Relaxed structures: Sr2Ag2In

Films of Sr2Ag2In with (010) faces were cut to different thicknesses. Each has the bulk's composition, and bare surfaces. Indices refer to the conventional cell of the ordered crystal (C2/c). The in-plane lattice was held at the bulk's, and all atoms relaxed.

Sr2Ag2In (C2/c), relaxed in PBEsol (our DFT code):
{"group": "C2/c", "cell": {"a": 10.551, "b": 6.093, "c": 8.734, "beta": 103.73}, "sites": [["Ag", "8f", 0.134, 0.365, 0.9978], ["In", "4e", 0, 0.3432, 0.25], ["Sr", "8f", 0.1495, 0.1435, 0.6493]]}

Sr2Ag2In (C2/c), relaxed in LDA (SIESTA):
{"group": "C2/c", "cell": {"a": 10.388, "b": 5.995, "c": 8.66, "beta": 104.08}, "sites": [["Ag", "8f", 0.1346, 0.3646, 0.4972], ["In", "4e", 0, 0.3367, 0.75], ["Sr", "8f", 0.1494, 0.1459, 0.1491]]}

The (010) surface of Sr2Ag2In (C2/c), 6.1 Å film, relaxed in PBEsol (our DFT code):
20
Lattice="8.7342 0 0 -2.5047 10.2499 0 0 0 17.9574" pbc="T T F"
Sr 6.532 3.26 6.495
Sr 4.065 6.99 6.495
In 6.551 0 6.936
Ag 4.034 1.045 7.03
Ag -2.172 9.205 7.03
Sr 2.184 3.452 8.098
Sr -0.321 6.798 8.098
Ag -0.316 1.313 8.549
Ag 2.178 8.937 8.549
In 2.184 0 8.889
In 5.298 5.125 9.069
Ag 7.798 3.812 9.408
Ag 2.799 6.438 9.408
Sr 5.298 1.673 9.859
Sr 5.298 8.577 9.859
Ag 3.448 4.08 10.927
Ag 7.149 6.17 10.927
In 0.931 5.125 11.022
Sr 0.95 1.865 11.463
Sr 0.912 8.385 11.463

The (010) surface of Sr2Ag2In (C2/c), 6.1 Å film, relaxed in LDA (SIESTA):
20
Lattice="8.66 -0.0188 0 -2.5056 10.0802 0 0 0 17.9574" pbc="T T F"
Sr 6.449 3.225 6.573
Sr 4.035 6.827 6.573
In 6.495 -0.014 6.85
Ag 4.002 1.07 7.012
Ag -2.178 9.001 7.012
Sr 2.153 3.4 8.14
Sr -0.329 6.671 8.14
Ag 8.327 1.28 8.516
Ag 2.158 8.772 8.516
In 2.165 -0.005 8.845
In 5.242 5.026 9.113
Ag -0.92 3.741 9.441
Ag 2.744 6.33 9.441
Sr 5.254 1.621 9.817
Sr 5.23 8.431 9.817
Ag 3.405 3.952 10.945
Ag 7.079 6.1 10.945
In 0.912 5.035 11.107
Sr 0.958 1.797 11.384
Sr 0.867 8.274 11.384

The (010) surface of Sr2Ag2In (C2/c), 9.1 Å film, relaxed in PBEsol (our DFT code):
30
Lattice="8.7342 0 0 -2.5047 10.2499 0 0 0 21.0038" pbc="T T F"
Sr 6.552 3.387 6.619
Sr 4.045 6.863 6.619
In 6.551 0 6.723
Ag 4.073 1.155 6.801
Ag -2.21 9.095 6.801
Sr 2.214 3.522 8.229
Sr -0.351 6.727 8.229
Ag -0.31 1.416 8.337
Ag 2.173 8.834 8.337
In 2.184 0 8.46
In 5.298 5.125 9.476
Ag -0.861 3.848 9.641
Ag 2.723 6.402 9.641
Sr 5.306 1.57 9.656
Sr 5.291 8.68 9.656
Sr 0.938 1.57 11.347
Sr 0.924 8.68 11.347
Ag 3.506 3.848 11.362
Ag 7.091 6.402 11.362
In 0.931 5.125 11.528
In 6.551 0 12.544
Ag 4.057 1.416 12.667
Ag 6.54 8.834 12.667
Sr 6.581 3.522 12.774
Sr 4.016 6.727 12.774
Ag 8.44 1.155 14.203
Ag 2.157 9.095 14.203
In 2.184 0 14.281
Sr 2.185 3.387 14.385
Sr -0.322 6.863 14.385

The (010) surface of Sr2Ag2In (C2/c), 9.1 Å film, relaxed in LDA (SIESTA):
30
Lattice="8.66 -0.0188 0 -2.5056 10.0802 0 0 0 21.0038" pbc="T T F"
In 6.495 -0.014 6.726
Sr 6.468 3.334 6.705
Sr 4.017 6.718 6.705
Ag 4.032 1.175 6.841
Ag -2.208 8.896 6.841
Sr 2.192 3.469 8.288
Sr -0.367 6.602 8.288
Ag -0.315 1.401 8.367
Ag 2.139 8.67 8.367
In 2.165 -0.005 8.491
In 5.242 5.026 9.467
Sr 5.263 1.524 9.667
Ag -0.857 3.764 9.657
Ag 2.681 6.307 9.657
Sr 5.221 8.528 9.667
Sr 0.933 1.534 11.337
Ag 3.473 3.755 11.347
Ag 7.011 6.297 11.347
Sr 0.891 8.537 11.337
In 0.912 5.035 11.537
In 6.495 -0.014 12.513
Ag 4.015 1.391 12.637
Ag 6.469 8.661 12.637
Sr 6.522 3.459 12.715
Sr 3.963 6.593 12.715
Ag 8.362 1.165 14.163
Ag 2.122 8.887 14.163
In 2.165 -0.005 14.278
Sr 2.138 3.344 14.299
Sr -0.313 6.727 14.299

The (010) surface of Sr2Ag2In (C2/c), 12.2 Å film, relaxed in PBEsol (our DFT code):
40
Lattice="8.7342 0 0 -2.5047 10.2499 0 0 0 24.0503" pbc="T T F"
Sr 6.526 3.369 6.598
Sr 4.07 6.881 6.598
In 6.551 0 6.732
Ag 4.061 1.13 6.848
Ag -2.199 9.12 6.848
Sr 2.205 3.503 8.23
Sr -0.343 6.747 8.23
Ag -0.3 1.389 8.343
Ag 2.162 8.861 8.343
In 2.184 0 8.565
In 5.298 5.125 9.456
Ag -0.885 3.817 9.563
Ag 2.747 6.433 9.563
Sr 5.316 1.533 9.7
Sr 5.281 8.717 9.7
Ag 3.479 3.74 11.274
In 0.931 5.125 11.32
Ag 7.118 6.51 11.274
Sr 0.901 1.531 11.423
Sr 0.962 8.719 11.423
Sr 6.581 3.594 12.628
Sr 4.015 6.656 12.628
In 6.551 0 12.73
Ag 4.003 1.385 12.776
Ag -2.141 8.864 12.776
Sr 2.166 3.592 14.35
Sr -0.304 6.658 14.35
Ag 8.367 1.308 14.487
Ag 2.23 8.942 14.487
In 2.184 0 14.595
In 5.298 5.125 15.485
Ag 7.782 3.736 15.707
Ag 2.815 6.514 15.707
Sr 5.277 1.622 15.82
Sr 5.32 8.628 15.82
Ag 3.42 3.995 17.202
Ag 7.176 6.255 17.202
In 0.931 5.125 17.319
Sr 0.956 1.756 17.452
Sr 0.907 8.494 17.452

The (010) surface of Sr2Ag2In (C2/c), 12.2 Å film, relaxed in LDA (SIESTA):
40
Lattice="8.66 -0.0188 0 -2.5056 10.0802 0 0 0 24.0503" pbc="T T F"
In 6.495 -0.014 6.745
Sr 6.437 3.316 6.705
Sr 4.047 6.736 6.705
Ag 4.017 1.143 6.913
Ag -2.193 8.928 6.913
Sr 2.181 3.445 8.316
Sr -0.357 6.626 8.316
Ag -0.308 1.371 8.394
Ag 2.133 8.699 8.394
In 2.165 -0.005 8.636
In 5.242 5.026 9.478
Ag -0.877 3.742 9.608
Ag 2.702 6.329 9.608
Sr 5.275 1.491 9.731
Sr 5.21 8.561 9.731
Ag 3.443 3.658 11.29
Ag 7.041 6.394 11.29
Sr 0.883 1.5 11.441
In 0.912 5.035 11.375
Sr 0.941 8.571 11.441
Sr 6.524 3.521 12.61
Sr 3.961 6.531 12.61
In 6.495 -0.014 12.675
Ag 3.964 1.363 12.761
Ag -2.14 8.707 12.761
Sr 2.133 3.53 14.319
Sr -0.308 6.541 14.319
Ag 8.285 1.279 14.442
Ag 2.2 8.773 14.442
In 2.165 -0.005 14.572
In 5.242 5.026 15.414
Sr 5.226 1.577 15.734
Ag 7.716 3.65 15.656
Ag 2.769 6.402 15.656
Sr 5.258 8.475 15.734
Ag 3.39 3.879 17.137
Ag 7.094 6.173 17.137
Sr 0.97 1.705 17.345
In 0.912 5.035 17.305
Sr 0.854 8.365 17.345
